Relaxed structures: Im-3m W(111) on R-3m Th3N4(0001)

3 cells of W(111) on 4 of Th3N4(0001), with [11-2] along [1-210]; the film is strained by +0.1% and +0.1% in the plane and +0.1% along its normal. The learned potential PET-MAD placed the film on the substrate, for up to three pairs of terminations. DFT then relaxed up to 6 Å on each side of the interface, with the rest of the substrate held and the rest of the film rigid, and the same atoms of each slab alone.

The interface (N32Th24W39), relaxed in r2SCAN+rVV10:
95
Lattice="7.744 0 0 -3.872 6.7065 0 0 0 43.2" pbc="T T F"
N 1.919 1.102 7.261
N 5.792 1.102 7.261
N -0.017 4.456 7.261
N 3.855 4.456 7.261
Th -0.017 2.219 7.832
Th 3.855 2.219 7.832
Th -1.953 5.572 7.832
Th 1.919 5.572 7.832
N -1.931 3.352 9.655
N 1.941 3.352 9.655
N -3.867 6.705 9.655
N 0.005 6.705 9.655
Th 1.921 1.105 10.864
Th 5.793 1.105 10.864
Th -0.014 4.458 10.864
Th 3.857 4.458 10.864
N 0 2.236 12.048
N 3.872 2.236 12.048
N -1.936 5.589 12.048
N 1.936 5.589 12.048
Th 0 0 13.892
Th 3.872 0 13.892
Th -1.936 3.353 13.892
Th 1.936 3.353 13.892
N 1.936 1.118 14.468
N 5.808 1.118 14.468
N 0 4.471 14.468
N 3.872 4.471 14.468
N 0 0 16.343
N 3.872 0 16.343
N -1.936 3.353 16.343
N 1.936 3.353 16.343
Th 1.936 1.118 16.919
Th 5.808 1.118 16.919
Th 0 4.471 16.919
Th 3.872 4.471 16.919
N 0 2.236 18.763
N 3.872 2.236 18.763
N -1.936 5.589 18.763
N 1.936 5.589 18.763
Th 3.853 6.687 19.892
Th 3.952 0.028 19.954
Th 1.92 3.346 20.011
Th 5.808 3.318 19.977
N 5.93 1.135 21.112
N 3.895 4.213 21.136
N 1.633 1.162 21.201
N 0.119 4.696 21.165
Th -1.818 5.68 22.818
Th -0.041 1.775 22.967
Th 3.927 2.933 23.256
Th 1.391 5.601 23.34
N -1.588 3.473 23.381
N 3.731 6.029 23.421
N 3.573 0.606 23.459
N 1.358 3.394 23.996
W -0.589 3.482 25.286
W 3.436 0.934 25.387
W 3.589 5.786 25.367
W 2.08 3.395 26.014
W 6.002 1.18 26.187
W -1.744 5.592 26.248
W 0.845 1.192 27.047
W 4.649 3.377 27.013
W 0.881 5.612 27.04
W 3.401 1.163 28.02
W -0.446 3.396 27.984
W 3.413 5.614 28.011
W 5.995 1.167 28.89
W 2.117 3.393 28.897
W -1.746 5.617 28.927
W 0.824 1.162 29.788
W 4.7 3.388 29.787
W 0.836 5.628 29.788
W 3.409 1.157 30.711
W -0.464 3.392 30.711
W 3.409 5.628 30.711
W 5.99 1.156 31.632
W 2.118 3.392 31.632
W -1.754 5.627 31.632
W 0.829 1.156 32.542
W 4.701 3.391 32.542
W 0.829 5.627 32.542
W 3.41 1.155 33.457
W -0.462 3.391 33.457
W 3.41 5.626 33.457
W 5.992 1.153 34.428
W 2.119 3.388 34.428
W -1.753 5.624 34.428
W 0.831 1.154 35.214
W 4.703 3.39 35.214
W 0.831 5.625 35.214
W 3.409 1.155 35.943
W -0.463 3.39 35.943
W 3.409 5.625 35.943

The strained slab of Im-3m W(111) alone (W39), relaxed in r2SCAN+rVV10:
39
Lattice="7.744 0 0 -3.872 6.7065 0 0 0 24" pbc="T T F"
W 3.405 1.177 6.81
W -0.467 3.412 6.807
W 3.405 5.648 6.807
W 5.987 1.178 7.538
W 2.115 3.414 7.538
W -1.757 5.649 7.538
W 0.825 1.179 8.254
W 4.697 3.414 8.254
W 0.825 5.651 8.254
W 3.403 1.174 9.294
W -0.469 3.41 9.293
W 3.403 5.645 9.293
W 5.985 1.175 10.178
W 2.113 3.41 10.178
W -1.758 5.647 10.178
W 0.822 1.175 11.092
W 4.695 3.411 11.092
W 0.823 5.646 11.092
W 3.403 1.173 12.029
W -0.469 3.409 12.029
W 3.403 5.644 12.029
W 5.984 1.173 12.95
W 2.112 3.408 12.95
W -1.76 5.644 12.95
W 0.823 1.172 13.86
W 4.695 3.408 13.86
W 0.823 5.643 13.86
W 3.404 1.172 14.776
W -0.468 3.407 14.776
W 3.404 5.643 14.776
W 5.986 1.169 15.747
W 2.113 3.405 15.747
W -1.758 5.64 15.747
W 0.825 1.171 16.532
W 4.697 3.406 16.532
W 0.825 5.642 16.532
W 3.403 1.171 17.262
W -0.469 3.406 17.262
W 3.403 5.642 17.262
